Relaxed crystal structures

Ca6HfS8 (Fm-3m), relaxed in HSE06:
{"group": "Fm-3m", "cell": {"a": 11.31}, "sites": [["Ca", "24d", 0, 0.25, 0.25], ["Hf", "4a", 0, 0, 0], ["S", "8c", 0.25, 0.25, 0.25], ["S", "24e", 0.2279, 0, 0]]}

Ba6ZrS8 (Fm-3m), relaxed in HSE06:
{"group": "Fm-3m", "cell": {"a": 12.542}, "sites": [["Ba", "24d", 0, 0.25, 0.25], ["Zr", "4a", 0, 0, 0], ["S", "8c", 0.25, 0.25, 0.25], ["S", "24e", 0.2095, 0, 0]]}

CaS (Fm-3m), relaxed in HSE06:
{"group": "Fm-3m", "cell": {"a": 5.696}, "sites": [["Ca", "4a", 0, 0, 0], ["S", "4b", 0.5, 0.5, 0.5]]}
